Relaxed structures: P42/mnm CoGa3(111) on P63/mmc BN(0001)

1 cell of CoGa3(111) on 12 of BN(0001), with [10-1] along [1-100]; the film is strained by −0.5% and −2.6% in the plane and +1.1% along its normal. The learned potential PET-MAD placed the film on the substrate, for up to three pairs of terminations. DFT then relaxed up to 6 Å on each side of the interface, with the rest of the substrate held and the rest of the film rigid, and the same atoms of each slab alone.

The interface (72 B, 16 Co, 48 Ga and 72 N atoms), relaxed in r2SCAN+rVV10:
208
Lattice="0 8.6682 0 -7.5069 -4.3341 0 0 0 48" pbc="T T F"
B -7.49 -2.889 7.188
N -7.49 -1.444 7.187
N -4.988 -1.444 7.187
B -6.239 -0.722 7.188
B -3.737 -0.722 7.188
N -6.239 0.723 7.187
N -3.737 0.723 7.187
N -1.235 0.723 7.187
B -7.49 1.445 7.188
B -4.988 1.445 7.188
B -2.486 1.445 7.188
N -7.49 2.89 7.187
N -4.988 2.89 7.187
N -2.486 2.89 7.187
B -6.239 3.612 7.188
B -3.737 3.612 7.188
B -1.234 3.612 7.188
N -6.239 5.057 7.187
N -3.737 5.057 7.187
N -1.235 5.057 7.187
B -4.988 5.779 7.188
B -2.486 5.779 7.188
N -2.486 7.224 7.187
B -1.234 7.946 7.188
B -5.014 -1.454 10.511
N -6.266 -0.732 10.511
N -3.763 -0.731 10.511
B -6.265 0.713 10.511
B -3.763 0.713 10.511
B -1.261 0.713 10.511
N -5.014 1.436 10.511
N -2.512 1.436 10.511
N -0.01 1.436 10.511
B -5.014 2.88 10.511
B -2.512 2.88 10.511
B -0.01 2.88 10.511
N -6.266 3.603 10.511
N -3.763 3.603 10.511
N -1.261 3.603 10.511
B -6.265 5.047 10.511
B -3.763 5.047 10.511
B -1.261 5.047 10.511
N -5.014 5.77 10.511
N -2.512 5.77 10.511
N -0.01 5.77 10.511
B -2.512 7.214 10.511
B -0.01 7.214 10.511
N -1.261 7.937 10.511
N -6.256 -3.612 13.879
B -5.005 -2.889 13.879
N -5.005 -1.445 13.879
N -2.502 -1.445 13.879
B -6.256 -0.722 13.879
B -3.753 -0.722 13.879
B -1.251 -0.722 13.879
N -6.256 0.722 13.879
N -3.753 0.722 13.879
N -1.251 0.722 13.879
B -5.005 1.445 13.879
B -2.502 1.445 13.879
B 0 1.445 13.879
N -5.005 2.889 13.879
N -2.502 2.889 13.879
N 0 2.889 13.879
B -6.256 3.612 13.879
B -3.753 3.612 13.879
B -1.251 3.612 13.879
N -3.753 5.056 13.879
N -1.251 5.056 13.879
B -2.502 5.779 13.879
B 0 5.779 13.879
N 0 7.223 13.879
B -6.256 -3.612 17.115
N -5.005 -2.889 17.115
B -5.005 -1.445 17.115
B -2.502 -1.445 17.115
N -6.256 -0.722 17.115
N -3.753 -0.722 17.115
N -1.251 -0.722 17.115
B -6.256 0.722 17.115
B -3.753 0.722 17.115
B -1.251 0.722 17.115
N -5.005 1.445 17.115
N -2.502 1.445 17.115
N 0 1.445 17.115
B -5.005 2.889 17.115
B -2.502 2.889 17.115
B 0 2.889 17.115
N -6.256 3.612 17.115
N -3.753 3.612 17.115
N -1.251 3.612 17.115
B -3.753 5.056 17.115
B -1.251 5.056 17.115
N -2.502 5.779 17.115
N 0 5.779 17.115
B 0 7.223 17.115
B -7.505 -2.891 20.436
N -7.506 -1.447 20.439
N -5.003 -1.447 20.438
B -6.254 -0.725 20.44
B -3.752 -0.724 20.436
N -6.254 0.72 20.44
N -3.752 0.72 20.435
N -1.25 0.72 20.434
B -7.505 1.443 20.439
B -5.003 1.443 20.438
B -2.501 1.443 20.435
N -7.505 2.887 20.438
N -5.004 2.887 20.438
N -2.501 2.887 20.436
B -6.255 3.61 20.438
B -3.752 3.609 20.437
B -1.25 3.61 20.438
N -6.254 5.054 20.437
N -3.752 5.054 20.437
N -1.25 5.054 20.439
B -5.003 5.777 20.437
B -2.501 5.777 20.437
N -2.501 7.221 20.436
B -1.25 7.944 20.436
N -7.506 -2.902 23.735
B -5.004 -1.459 23.749
N -3.752 -0.734 23.733
B -3.751 0.712 23.737
B -1.252 0.711 23.718
N -2.502 1.434 23.709
B -7.504 2.876 23.743
N -6.254 3.599 23.745
B -6.252 5.043 23.743
N -5.004 5.767 23.736
N -2.501 5.766 23.739
B -2.501 7.209 23.726
N -1.25 7.934 23.719
B -7.506 -1.457 23.754
N -6.255 -0.735 23.772
B -6.255 0.71 23.77
N -7.506 1.432 23.765
N -5.004 1.433 23.761
B -5.003 2.878 23.757
B -2.502 2.877 23.75
N -3.753 3.6 23.756
N -1.25 3.599 23.759
B -3.753 5.045 23.751
B -1.25 5.044 23.757
Ga -2.828 -0.761 26.926
Ga -0.395 0.626 26.928
Co -2.521 1.534 27.157
Ga -3.731 3.599 27.21
Ga -0.979 3.282 27.32
Ga -4.806 1.058 27.352
Ga -5.702 -1.629 27.625
Co -5.812 4.695 27.852
Co -3.622 5.952 27.86
Co -6.813 0.273 28.392
Ga -6.625 2.638 28.436
Ga -1.435 5.645 28.454
Ga -2.442 1.378 29.386
Ga -7.202 -3.293 29.526
Ga -3.511 -1.173 29.533
Ga -4.419 4.795 29.719
Ga -5.411 0.586 30.289
Ga -0.25 3.557 30.309
Co -0.061 5.925 30.626
Ga -1.185 7.883 31.112
Ga -5.955 3.108 31.289
Ga -2.174 5.281 31.309
Co -3.347 0.255 31.365
Co -1.01 1.598 31.371
Ga -3.147 2.606 31.69
Co -4.286 4.57 32.032
Ga -6.41 -3.01 32.297
Ga -4.128 -1.713 32.314
Ga -7.388 1.288 33.005
Ga -4.656 0.869 33.178
Ga -0.9 3.037 33.179
Ga -1.925 0.456 33.348
Ga -5.177 3.455 34.039
Ga -2.896 4.758 34.05
Co -5.018 -2.838 34.311
Ga -6.151 -0.888 34.791
Ga -7.132 -3.507 34.992
Ga -3.376 -1.344 34.993
Co -5.969 1.495 34.997
Co -0.789 4.495 34.991
Ga -0.605 6.877 35.196
Co -1.746 0.169 35.679
Ga -3.894 1.191 36.053
Ga -1.551 2.54 36.06
Ga -4.873 5.58 36.627
Ga -5.825 2.938 36.803
Ga -2.115 5.091 36.794
Ga -6.892 0.402 36.98
Ga -2.672 -0.946 37.658
Ga -0.321 0.406 37.66
Co -2.467 1.418 38.005
Co -5.714 4.449 38.524
Co -3.468 5.745 38.523
Ga -3.596 3.373 38.587
Ga -5.603 -1.826 39.007
Ga -4.513 0.744 39.008
Ga -0.86 2.851 39.007
Co -6.766 0.197 39.227
Ga -6.563 2.497 39.486
Ga -1.351 5.512 39.47
Ga -1.92 0.473 40.173
Ga -3.318 -1.531 40.545
Ga -6.995 -3.656 40.551
Ga -4.43 4.819 40.835

The strained slab of P42/mnm CoGa3(111) alone (16 Co and 48 Ga atoms), relaxed in r2SCAN+rVV10:
64
Lattice="0 8.6682 0 -7.5069 -4.3341 0 0 0 28" pbc="T T F"
Ga -2.828 -0.763 7.014
Ga -0.385 0.625 7.018
Co -2.511 1.531 7.265
Ga -3.723 3.599 7.325
Ga -0.969 3.279 7.445
Ga -4.798 1.057 7.479
Ga -5.696 -1.629 7.762
Co -5.807 4.696 7.971
Co -3.617 5.953 7.977
Co -6.807 0.273 8.521
Ga -6.617 2.639 8.565
Ga -1.431 5.644 8.576
Ga -2.441 1.385 9.497
Ga -7.211 -3.299 9.632
Ga -3.49 -1.163 9.637
Ga -4.415 4.8 9.837
Ga -5.406 0.584 10.414
Ga -0.244 3.558 10.433
Co -0.056 5.928 10.746
Ga -1.18 7.885 11.235
Ga -5.951 3.113 11.408
Ga -2.17 5.285 11.425
Co -3.341 0.258 11.478
Co -1.006 1.6 11.484
Ga -3.142 2.61 11.803
Co -4.282 4.574 12.147
Ga -6.406 -3.006 12.411
Ga -4.123 -1.708 12.428
Ga -7.384 1.293 13.119
Ga -4.652 0.873 13.292
Ga -0.895 3.042 13.293
Ga -1.92 0.46 13.462
Ga -5.173 3.459 14.153
Ga -2.892 4.762 14.164
Co -5.013 -2.834 14.425
Ga -6.146 -0.884 14.906
Ga -7.128 -3.502 15.106
Ga -3.372 -1.339 15.107
Co -5.964 1.5 15.111
Co -0.784 4.499 15.105
Ga -0.601 6.881 15.31
Co -1.742 0.174 15.793
Ga -3.889 1.195 16.167
Ga -1.547 2.545 16.174
Ga -4.869 5.584 16.741
Ga -5.82 2.942 16.918
Ga -2.111 5.095 16.909
Ga -6.887 0.407 17.094
Ga -2.667 -0.942 17.772
Ga -0.316 0.411 17.774
Co -2.463 1.422 18.119
Co -5.709 4.454 18.638
Co -3.464 5.75 18.638
Ga -3.591 3.377 18.701
Ga -5.598 -1.821 19.122
Ga -4.509 0.749 19.122
Ga -0.856 2.856 19.122
Co -6.761 0.201 19.341
Ga -6.558 2.501 19.6
Ga -1.347 5.516 19.584
Ga -1.916 0.477 20.287
Ga -6.991 -3.652 20.665
Ga -3.313 -1.527 20.66
Ga -4.426 4.824 20.95

The interface (72 B, 16 Co, 48 Ga and 72 N atoms), relaxed in r2SCAN+rVV10:
208
Lattice="0 8.6682 0 -7.5069 -4.3341 0 0 0 48" pbc="T T F"
B -7.49 -2.889 7.173
N -7.49 -1.444 7.172
N -4.988 -1.444 7.172
B -6.239 -0.722 7.173
B -3.737 -0.722 7.173
N -6.239 0.723 7.172
N -3.737 0.723 7.172
N -1.235 0.723 7.172
B -7.49 1.445 7.173
B -4.988 1.445 7.173
B -2.486 1.445 7.173
N -7.49 2.89 7.172
N -4.988 2.89 7.172
N -2.486 2.89 7.172
B -6.239 3.612 7.173
B -3.737 3.612 7.173
B -1.234 3.612 7.173
N -6.239 5.057 7.172
N -3.737 5.057 7.172
N -1.235 5.057 7.172
B -4.988 5.779 7.173
B -2.486 5.779 7.173
N -2.486 7.224 7.172
B -1.234 7.946 7.173
B -5.014 -1.454 10.495
N -6.266 -0.732 10.495
N -3.763 -0.731 10.495
B -6.265 0.713 10.495
B -3.763 0.713 10.495
B -1.261 0.713 10.495
N -5.014 1.436 10.495
N -2.512 1.436 10.495
N -0.01 1.436 10.495
B -5.014 2.88 10.495
B -2.512 2.88 10.495
B -0.01 2.88 10.495
N -6.266 3.603 10.495
N -3.763 3.603 10.495
N -1.261 3.603 10.495
B -6.265 5.047 10.495
B -3.763 5.047 10.495
B -1.261 5.047 10.495
N -5.014 5.77 10.495
N -2.512 5.77 10.495
N -0.01 5.77 10.495
B -2.512 7.214 10.495
B -0.01 7.214 10.495
N -1.261 7.937 10.495
N -6.256 -3.612 13.864
B -5.005 -2.889 13.864
N -5.005 -1.445 13.864
N -2.502 -1.445 13.864
B -6.256 -0.722 13.864
B -3.753 -0.722 13.864
B -1.251 -0.722 13.864
N -6.256 0.722 13.864
N -3.753 0.722 13.864
N -1.251 0.722 13.864
B -5.005 1.445 13.864
B -2.502 1.445 13.864
B 0 1.445 13.864
N -5.005 2.889 13.864
N -2.502 2.889 13.864
N 0 2.889 13.864
B -6.256 3.612 13.864
B -3.753 3.612 13.864
B -1.251 3.612 13.864
N -3.753 5.056 13.864
N -1.251 5.056 13.864
B -2.502 5.779 13.864
B 0 5.779 13.864
N 0 7.223 13.864
B -6.256 -3.612 17.1
N -5.005 -2.889 17.1
B -5.005 -1.445 17.1
B -2.502 -1.445 17.1
N -6.256 -0.722 17.1
N -3.753 -0.722 17.1
N -1.251 -0.722 17.1
B -6.256 0.722 17.1
B -3.753 0.722 17.1
B -1.251 0.722 17.1
N -5.005 1.445 17.1
N -2.502 1.445 17.1
N 0 1.445 17.1
B -5.005 2.889 17.1
B -2.502 2.889 17.1
B 0 2.889 17.1
N -6.256 3.612 17.1
N -3.753 3.612 17.1
N -1.251 3.612 17.1
B -3.753 5.056 17.1
B -1.251 5.056 17.1
N -2.502 5.779 17.1
N 0 5.779 17.1
B 0 7.223 17.1
B -7.496 -2.899 20.444
N -7.497 -1.454 20.444
N -4.993 -1.453 20.441
B -6.245 -0.732 20.441
B -3.742 -0.731 20.439
N -6.246 0.712 20.439
N -3.743 0.714 20.437
N -1.24 0.713 20.443
B -7.496 1.436 20.443
B -4.995 1.435 20.439
B -2.491 1.435 20.44
N -7.496 2.881 20.444
N -4.994 2.88 20.44
N -2.492 2.88 20.444
B -6.245 3.603 20.444
B -3.743 3.603 20.443
B -1.241 3.603 20.444
N -6.245 5.047 20.445
N -3.743 5.047 20.445
N -1.24 5.048 20.445
B -4.994 5.77 20.444
B -2.492 5.769 20.445
N -2.492 7.214 20.443
B -1.241 7.936 20.443
B -6.238 0.692 23.745
B -3.737 0.69 23.737
N -4.987 1.413 23.697
N -7.488 -2.922 23.797
B -7.491 -1.477 23.79
B -4.985 -1.477 23.773
N -6.239 -0.754 23.765
N -3.735 -0.754 23.759
B -1.232 0.689 23.788
N -7.488 1.414 23.789
N -2.484 1.413 23.765
B -7.488 2.858 23.794
B -4.986 2.857 23.758
B -2.484 2.859 23.788
N -6.236 3.58 23.793
N -3.736 3.579 23.79
N -1.234 3.581 23.805
B -6.235 5.025 23.797
B -3.734 5.024 23.806
B -1.233 5.026 23.807
N -4.985 5.747 23.798
N -2.485 5.746 23.809
B -2.485 7.191 23.792
N -1.233 7.913 23.795
Ga -5.923 -0.973 27.13
Ga -2.434 1.021 27.144
Ga -4.916 1.315 27.066
Ga -0.103 1.642 27.521
Ga -2.79 3.681 28.229
Ga -0.542 4.973 28.225
Co -2.618 5.989 28.455
Ga -4.885 5.429 28.563
Ga -0.996 7.661 28.575
Ga -3.771 -0.694 28.882
Co -5.94 0.448 29.166
Co -3.663 1.752 29.176
Ga -5.798 2.823 29.232
Co -6.938 -3.87 29.615
Ga -6.683 -1.538 30.049
Ga -1.571 1.425 30.052
Ga -2.538 5.844 30.715
Ga -7.323 1.116 30.889
Ga -3.553 3.295 30.887
Ga -4.548 0.646 31.089
Ga -5.509 5.024 31.635
Ga -0.318 8.01 31.647
Co -0.145 1.699 32.01
Ga -1.284 3.679 32.496
Ga -6.036 -1.1 32.718
Ga -2.281 1.063 32.718
Co -3.443 4.728 32.722
Co -1.124 6.076 32.716
Ga -3.279 -1.56 32.922
Co -4.399 0.396 33.4
Ga -6.539 1.441 33.673
Ga -4.274 2.769 33.656
Ga -0.001 1.431 34.364
Ga -4.76 5.354 34.538
Ga -1.004 7.524 34.537
Ga -2.011 4.951 34.707
Ga -5.251 -0.725 35.409
Ga -2.983 0.599 35.398
Co -5.119 1.649 35.67
Ga -6.25 3.607 36.109
Co -6.071 -2.689 36.328
Co -0.886 0.301 36.332
Ga -7.231 0.968 36.398
Ga -3.473 3.143 36.388
Ga -0.712 2.687 36.597
Co -1.845 4.646 37.046
Ga -4.003 5.658 37.401
Ga -1.65 7.021 37.395
Ga -4.976 1.408 37.966
Ga -5.946 -1.243 38.145
Ga -2.191 0.922 38.152
Ga -6.954 -3.836 38.334
Ga -2.76 3.573 39.195
Ga -0.456 4.903 39.199
Co -2.591 5.938 39.31
Co -5.782 0.266 39.837
Co -3.587 1.534 39.839
Ga -3.7 -0.809 40.023
Ga -4.592 5.186 40.319
Ga -0.939 7.296 40.317
Ga -5.671 2.607 40.464
Co -6.863 4.668 40.594
Ga -6.63 -1.665 40.772
Ga -1.497 1.291 40.791

The strained slab of P42/mnm CoGa3(111) alone (16 Co and 48 Ga atoms), relaxed in r2SCAN+rVV10:
64
Lattice="0 8.6682 0 -7.5069 -4.3341 0 0 0 28" pbc="T T F"
Ga -4.935 1.354 7.148
Ga -5.93 -0.967 7.288
Ga -2.433 1.03 7.306
Ga -0.085 1.614 7.687
Ga -2.785 3.669 8.409
Ga -0.535 4.957 8.401
Co -2.607 5.973 8.635
Ga -4.871 5.422 8.743
Ga -0.996 7.646 8.762
Ga -3.768 -0.703 8.991
Co -5.923 0.432 9.317
Co -3.647 1.725 9.334
Ga -5.78 2.808 9.354
Co -6.924 -3.891 9.778
Ga -6.673 -1.551 10.205
Ga -1.556 1.415 10.212
Ga -2.516 5.803 10.883
Ga -7.291 1.114 11.047
Ga -3.559 3.259 11.053
Ga -4.531 0.618 11.242
Ga -5.49 5.005 11.789
Ga -0.302 7.988 11.807
Co -0.128 1.675 12.17
Ga -1.265 3.655 12.643
Ga -6.016 -1.13 12.878
Ga -2.26 1.033 12.879
Co -3.423 4.698 12.883
Co -1.104 6.046 12.877
Ga -3.258 -1.591 13.082
Co -4.378 0.366 13.56
Ga -6.519 1.411 13.834
Ga -4.253 2.739 13.816
Ga -7.487 -2.933 14.524
Ga -4.739 5.324 14.698
Ga -0.983 7.493 14.698
Ga -1.991 4.921 14.867
Ga -5.231 -0.755 15.57
Ga -2.962 0.569 15.559
Co -5.098 1.619 15.831
Ga -6.229 3.577 16.27
Co -6.051 -2.72 16.488
Co -0.866 0.271 16.492
Ga -3.453 3.113 16.549
Ga -7.21 0.938 16.558
Ga -0.691 2.657 16.758
Co -1.825 4.616 17.206
Ga -3.982 5.628 17.562
Ga -1.63 6.991 17.556
Ga -4.955 1.377 18.126
Ga -5.926 -1.274 18.306
Ga -2.171 0.891 18.312
Ga -6.933 -3.866 18.494
Ga -2.739 3.542 19.355
Ga -0.435 4.872 19.359
Co -2.571 5.908 19.47
Co -5.762 0.236 19.997
Co -3.567 1.503 20
Ga -3.68 -0.839 20.183
Ga -4.571 5.155 20.48
Ga -0.918 7.266 20.477
Ga -5.65 2.576 20.625
Co -6.843 4.638 20.754
Ga -6.61 -1.695 20.932
Ga -1.477 1.261 20.952

The interface (72 B, 16 Co, 48 Ga and 72 N atoms), relaxed in r2SCAN+rVV10:
208
Lattice="0 8.6682 0 -7.5069 -4.3341 0 0 0 48" pbc="T T F"
B -7.49 -2.889 7.23
N -7.49 -1.444 7.229
N -4.988 -1.444 7.229
B -6.239 -0.722 7.23
B -3.737 -0.722 7.23
N -6.239 0.723 7.229
N -3.737 0.723 7.229
N -1.235 0.723 7.229
B -7.49 1.445 7.23
B -4.988 1.445 7.23
B -2.486 1.445 7.23
N -7.49 2.89 7.229
N -4.988 2.89 7.229
N -2.486 2.89 7.229
B -6.239 3.612 7.23
B -3.737 3.612 7.23
B -1.234 3.612 7.23
N -6.239 5.057 7.229
N -3.737 5.057 7.229
N -1.235 5.057 7.229
B -4.988 5.779 7.23
B -2.486 5.779 7.23
N -2.486 7.224 7.229
B -1.234 7.946 7.23
B -5.014 -1.454 10.553
N -6.266 -0.732 10.553
N -3.763 -0.731 10.553
B -6.265 0.713 10.553
B -3.763 0.713 10.553
B -1.261 0.713 10.553
N -5.014 1.436 10.553
N -2.512 1.436 10.553
N -0.01 1.436 10.553
B -5.014 2.88 10.553
B -2.512 2.88 10.553
B -0.01 2.88 10.553
N -6.266 3.603 10.553
N -3.763 3.603 10.553
N -1.261 3.603 10.553
B -6.265 5.047 10.553
B -3.763 5.047 10.553
B -1.261 5.047 10.553
N -5.014 5.77 10.553
N -2.512 5.77 10.553
N -0.01 5.77 10.553
B -2.512 7.214 10.553
B -0.01 7.214 10.553
N -1.261 7.937 10.553
N -6.256 -3.612 13.921
B -5.005 -2.889 13.921
N -5.005 -1.445 13.921
N -2.502 -1.445 13.921
B -6.256 -0.722 13.921
B -3.753 -0.722 13.921
B -1.251 -0.722 13.921
N -6.256 0.722 13.921
N -3.753 0.722 13.921
N -1.251 0.722 13.921
B -5.005 1.445 13.921
B -2.502 1.445 13.921
B 0 1.445 13.921
N -5.005 2.889 13.921
N -2.502 2.889 13.921
N 0 2.889 13.921
B -6.256 3.612 13.921
B -3.753 3.612 13.921
B -1.251 3.612 13.921
N -3.753 5.056 13.921
N -1.251 5.056 13.921
B -2.502 5.779 13.921
B 0 5.779 13.921
N 0 7.223 13.921
B -6.256 -3.612 17.157
N -5.005 -2.889 17.157
B -5.005 -1.445 17.157
B -2.502 -1.445 17.157
N -6.256 -0.722 17.157
N -3.753 -0.722 17.157
N -1.251 -0.722 17.157
B -6.256 0.722 17.157
B -3.753 0.722 17.157
B -1.251 0.722 17.157
N -5.005 1.445 17.157
N -2.502 1.445 17.157
N 0 1.445 17.157
B -5.005 2.889 17.157
B -2.502 2.889 17.157
B 0 2.889 17.157
N -6.256 3.612 17.157
N -3.753 3.612 17.157
N -1.251 3.612 17.157
B -3.753 5.056 17.157
B -1.251 5.056 17.157
N -2.502 5.779 17.157
N 0 5.779 17.157
B 0 7.223 17.157
N -6.278 -3.613 20.49
B -5.027 -2.891 20.491
N -5.027 -1.446 20.489
N -2.525 -1.446 20.494
B -6.278 -0.723 20.491
B -3.776 -0.724 20.492
B -1.274 -0.724 20.494
N -6.278 0.721 20.493
N -3.776 0.721 20.495
N -1.274 0.721 20.494
B -5.027 1.444 20.494
B -2.525 1.444 20.496
B -0.022 1.443 20.492
N -5.027 2.888 20.495
N -2.525 2.888 20.497
N -0.022 2.888 20.492
B -6.278 3.61 20.493
B -3.776 3.611 20.495
B -1.274 3.611 20.494
N -3.776 5.055 20.492
N -1.274 5.055 20.494
B -2.525 5.777 20.493
B -0.023 5.778 20.494
N -0.023 7.222 20.493
B -6.314 -3.616 23.785
N -5.063 -2.892 23.755
B -5.065 -1.448 23.775
B -2.558 -1.448 23.824
N -6.316 -0.724 23.782
N -3.813 -0.724 23.808
N -1.31 -0.724 23.838
B -6.316 0.721 23.816
B -3.811 0.723 23.831
B -1.311 0.721 23.831
N -5.064 1.442 23.838
N -2.562 1.443 23.84
N -0.059 1.443 23.799
B -5.064 2.888 23.835
B -2.562 2.887 23.848
B -0.06 2.888 23.801
N -6.315 3.609 23.81
N -3.813 3.61 23.846
N -1.31 3.61 23.836
B -3.812 5.054 23.809
B -1.309 5.055 23.833
N -2.562 5.777 23.824
N -0.059 5.777 23.822
B -0.058 7.221 23.833
Ga -6.298 -2.478 26.922
Ga -4.097 -1.186 26.96
Ga -0.198 4.06 27.447
Ga -5.303 1.13 27.456
Ga -1.096 -0.298 27.742
Co -7.42 2.001 27.693
Ga -5.857 3.743 27.775
Ga -2.188 5.824 27.812
Ga -3.014 3.049 28.273
Co -3.215 0.664 28.386
Co -0.84 2.02 28.389
Co -4.157 5.03 28.935
Ga -6.314 -2.661 29.473
Ga -3.897 -1.282 29.49
Ga -7.295 1.791 29.947
Ga -4.522 1.396 30.118
Ga -0.796 3.538 30.107
Ga -1.758 0.869 30.288
Ga -5.057 3.897 30.859
Ga -2.72 5.24 30.865
Co -4.868 -2.415 31.342
Ga -6.009 -0.417 31.74
Co -5.833 1.973 31.95
Ga -6.996 -3.058 32.026
Ga -3.248 -0.896 32.039
Co -0.665 4.941 31.956
Ga -0.474 7.301 32.264
Co -1.607 0.608 32.66
Ga -3.747 1.653 32.934
Ga -1.482 2.981 32.916
Ga -4.716 -2.692 33.624
Ga -5.718 3.401 33.798
Ga -1.968 5.566 33.798
Ga -6.726 0.829 33.968
Ga -2.459 -0.513 34.67
Ga -0.191 0.811 34.659
Co -2.327 1.861 34.931
Ga -3.449 3.817 35.411
Ga -0.685 3.374 35.537
Ga -4.448 1.203 35.565
Co -5.602 4.835 35.614
Co -3.268 6.188 35.611
Ga -5.411 -1.451 35.869
Co -6.563 0.535 36.252
Ga -6.373 2.911 36.727
Ga -1.208 5.894 36.715
Ga -2.175 1.594 37.269
Ga -6.909 -3.226 37.439
Ga -3.131 -1.058 37.45
Ga -4.158 5.021 37.629
Ga -5.12 0.772 38.146
Ga -0.004 3.734 38.118
Co -7.269 1.745 38.633
Co -3.061 0.453 39.182
Co -0.739 1.801 39.179
Ga -0.9 8.071 39.285
Ga -1.741 5.337 39.739
Ga -2.858 2.786 39.791
Ga -5.634 3.084 39.757
Co -4.036 4.817 39.878
Ga -6.145 -2.94 40.106
Ga -3.772 -1.565 40.111
Ga -7.372 -0.62 40.711
Ga -5.092 0.684 40.754

The strained slab of P42/mnm CoGa3(111) alone (16 Co and 48 Ga atoms), relaxed in r2SCAN+rVV10:
64
Lattice="0 8.6682 0 -7.5069 -4.3341 0 0 0 28" pbc="T T F"
Ga -6.323 -2.504 7.054
Ga -4.098 -1.202 7.124
Ga -5.303 1.113 7.676
Ga -0.179 4.056 7.664
Co -7.414 2 7.911
Ga -1.087 -0.302 7.969
Ga -5.846 3.74 7.978
Ga -2.18 5.82 8.026
Ga -3.014 3.046 8.481
Co -3.21 0.662 8.594
Co -0.844 2.018 8.594
Co -4.149 5.026 9.142
Ga -6.3 -2.652 9.635
Ga -3.903 -1.285 9.667
Ga -7.295 1.795 10.158
Ga -4.522 1.403 10.317
Ga -0.794 3.541 10.307
Ga -1.759 0.874 10.491
Ga -5.059 3.902 11.061
Ga -2.718 5.245 11.067
Co -4.869 -2.409 11.533
Ga -6.008 -0.414 11.939
Ga -6.997 -3.053 12.208
Ga -3.247 -0.891 12.228
Co -5.831 1.975 12.15
Co -0.663 4.944 12.157
Ga -0.471 7.305 12.475
Co -1.605 0.612 12.857
Ga -3.745 1.657 13.131
Ga -1.48 2.985 13.113
Ga -4.714 -2.688 13.821
Ga -5.716 3.405 13.995
Ga -1.966 5.57 13.995
Ga -6.724 0.833 14.165
Ga -2.457 -0.509 14.867
Ga -0.189 0.815 14.856
Co -2.325 1.864 15.128
Ga -3.447 3.821 15.608
Ga -0.683 3.378 15.734
Ga -4.446 1.207 15.762
Co -5.6 4.839 15.811
Co -3.265 6.192 15.808
Ga -5.409 -1.447 16.066
Co -6.561 0.539 16.449
Ga -6.371 2.915 16.924
Ga -1.206 5.898 16.912
Ga -2.173 1.597 17.466
Ga -6.907 -3.222 17.637
Ga -3.129 -1.054 17.647
Ga -4.156 5.025 17.826
Ga -5.118 0.776 18.343
Ga -0.002 3.738 18.316
Co -7.267 1.749 18.83
Co -3.059 0.457 19.38
Co -0.737 1.805 19.376
Ga -0.898 8.075 19.482
Ga -1.739 5.341 19.936
Ga -2.857 2.79 19.989
Ga -5.632 3.088 19.954
Co -4.034 4.821 20.076
Ga -6.143 -2.936 20.303
Ga -3.771 -1.562 20.308
Ga -7.37 -0.616 20.908
Ga -5.09 0.688 20.951
